Relaxed structures from a DFT study of Ni on Cu's site at the coherent twin boundary on (111) in Cu (Fm-3m)

They can include metastable forms and reference structures, such as a clean host or a free molecule. Learned potentials proposed many of the starting structures, and made any amorphous part.

A guest at one site (Cu191Ni), relaxed in r2SCAN:
192
Lattice="7.5852 -4.3793 0 0 8.7586 0 0 0 33.0426" pbc="T T T"
Cu 1.258 -0.726 2.047
Cu 0 1.453 2.047
Cu 6.327 3.653 2.047
Cu 5.055 -2.919 2.057
Cu 3.791 -0.728 2.056
Cu 6.321 -0.732 2.056
Cu 2.53 1.461 2.057
Cu 5.059 1.461 2.056
Cu 1.265 3.647 2.056
Cu 3.794 3.651 2.056
Cu 0 5.837 2.057
Cu 2.526 5.84 2.056
Cu 6.321 -3.65 4.117
Cu 2.526 -1.458 4.117
Cu 5.056 -1.46 4.12
Cu 1.264 0.73 4.117
Cu 3.793 0.73 4.12
Cu 6.321 0.729 4.12
Cu 0 2.917 4.117
Cu 2.529 2.919 4.12
Cu 5.059 2.921 4.117
Cu 1.264 5.109 4.12
Cu 3.792 5.11 4.12
Cu 0 7.299 4.117
Cu 3.792 -2.189 6.183
Cu 6.321 -2.19 6.182
Cu 0 0 6.182
Cu 2.528 0 6.182
Cu 5.057 0 6.183
Cu 1.264 2.189 6.182
Cu 3.793 2.19 6.183
Cu 6.321 2.19 6.182
Cu 0 4.378 6.183
Cu 2.528 4.379 6.183
Cu 5.057 4.38 6.182
Cu 1.264 6.569 6.182
Cu 5.057 -2.919 8.252
Cu 1.264 -0.73 8.253
Cu 3.792 -0.729 8.252
Cu 6.321 -0.73 8.252
Cu 0 1.46 8.253
Cu 2.529 1.46 8.252
Cu 5.057 1.46 8.252
Cu 1.264 3.649 8.252
Cu 3.793 3.65 8.252
Cu 6.321 3.649 8.253
Cu 0 5.839 8.252
Cu 2.528 5.839 8.252
Cu 3.792 -2.189 10.321
Cu 6.321 -2.19 10.322
Cu 0 0 10.322
Cu 2.528 0 10.322
Cu 5.057 0 10.322
Cu 1.264 2.19 10.322
Cu 3.793 2.19 10.321
Cu 6.321 2.19 10.322
Cu 0 4.379 10.321
Cu 2.528 4.379 10.322
Cu 5.057 4.379 10.322
Cu 1.264 6.569 10.322
Cu 6.321 -3.649 12.386
Cu 2.528 -1.46 12.386
Cu 5.057 -1.46 12.386
Cu 1.264 0.73 12.386
Cu 3.793 0.73 12.386
Cu 6.321 0.73 12.386
Cu 0 2.92 12.386
Cu 2.528 2.92 12.386
Cu 5.057 2.919 12.386
Cu 1.264 5.109 12.386
Cu 3.793 5.109 12.386
Cu 0 7.299 12.386
Cu 5.057 -2.92 14.451
Cu 1.264 -0.73 14.451
Cu 3.793 -0.73 14.451
Cu 6.321 -0.73 14.451
Cu 0 1.46 14.451
Cu 2.528 1.46 14.451
Cu 5.057 1.46 14.451
Cu 1.264 3.649 14.451
Cu 3.793 3.65 14.451
Cu 6.321 3.649 14.451
Cu 0 5.839 14.451
Cu 2.528 5.839 14.451
Cu 3.793 -2.19 16.516
Cu 6.321 -2.189 16.516
Cu 0 0 16.516
Cu 2.529 0 16.516
Cu 5.057 0 16.516
Cu 1.264 2.19 16.516
Cu 3.793 2.19 16.516
Cu 6.321 2.189 16.516
Cu 0 4.379 16.516
Cu 2.528 4.379 16.516
Cu 5.057 4.379 16.516
Cu 1.264 6.569 16.516
Cu 6.321 -3.649 18.58
Cu 2.528 -1.46 18.581
Cu 5.057 -1.46 18.581
Cu 1.264 0.73 18.58
Cu 3.793 0.73 18.581
Cu 6.321 0.73 18.581
Cu 0 2.919 18.581
Cu 2.528 2.92 18.581
Cu 5.057 2.92 18.581
Cu 1.264 5.109 18.581
Cu 3.793 5.109 18.581
Cu 0 7.299 18.58
Cu 5.057 -2.919 20.645
Cu 1.264 -0.73 20.645
Cu 3.793 -0.73 20.646
Cu 6.321 -0.73 20.646
Cu 0 1.46 20.645
Cu 2.528 1.46 20.645
Cu 5.057 1.46 20.646
Cu 1.264 3.649 20.646
Cu 3.793 3.649 20.646
Cu 6.321 3.649 20.645
Cu 0 5.839 20.645
Cu 2.528 5.839 20.646
Cu 3.793 -2.19 22.71
Cu 6.321 -2.19 22.709
Cu 0 0 22.71
Cu 2.528 0 22.709
Cu 5.057 0 22.709
Cu 1.264 2.19 22.709
Cu 3.792 2.189 22.71
Cu 6.321 2.19 22.709
Cu 0 4.38 22.71
Cu 2.528 4.379 22.709
Cu 5.057 4.379 22.709
Cu 1.264 6.569 22.709
Cu 6.321 -3.649 24.779
Cu 2.529 -1.46 24.779
Cu 5.057 -1.46 24.779
Cu 1.264 0.73 24.779
Cu 3.792 0.729 24.779
Cu 6.321 0.73 24.779
Cu 0 2.92 24.779
Cu 2.528 2.92 24.779
Cu 5.057 2.919 24.779
Cu 1.264 5.11 24.779
Cu 3.793 5.109 24.779
Cu 0 7.299 24.779
Cu 3.793 -2.19 26.848
Cu 6.321 -2.19 26.849
Cu 0 0 26.849
Cu 2.528 0 26.849
Cu 5.057 0 26.849
Cu 1.264 2.19 26.849
Cu 3.792 2.189 26.848
Cu 6.321 2.19 26.849
Cu 0 4.38 26.848
Cu 2.528 4.379 26.849
Cu 5.057 4.379 26.849
Cu 1.264 6.569 26.849
Cu 5.059 -2.921 28.914
Cu 1.264 -0.73 28.914
Cu 3.793 -0.73 28.911
Cu 6.321 -0.729 28.911
Cu 0 1.459 28.914
Cu 2.526 1.458 28.914
Cu 5.056 1.46 28.911
Cu 1.264 3.65 28.911
Cu 3.792 3.649 28.911
Cu 6.321 3.65 28.914
Cu 0 5.842 28.914
Cu 2.529 5.839 28.911
Cu 6.327 -3.653 30.984
Cu 2.53 -1.461 30.975
Cu 5.059 -1.461 30.975
Cu 1.258 0.726 30.984
Cu 3.791 0.728 30.975
Cu 6.321 0.732 30.975
Cu 0 2.922 30.975
Cu 2.526 2.919 30.975
Cu 5.055 2.919 30.975
Cu 1.265 5.112 30.975
Cu 3.794 5.108 30.975
Cu 0 7.306 30.984
Cu 3.793 -2.19 33.037
Cu 6.327 -2.2 33.037
Ni 0 0 33.037
Cu 2.517 0 33.037
Cu 5.057 0 33.037
Cu 1.258 2.18 33.037
Cu 3.793 2.19 33.037
Cu 6.327 2.2 33.037
Cu 0 4.379 33.037
Cu 2.528 4.379 33.037
Cu 5.068 4.379 33.037
Cu 1.258 6.579 33.037
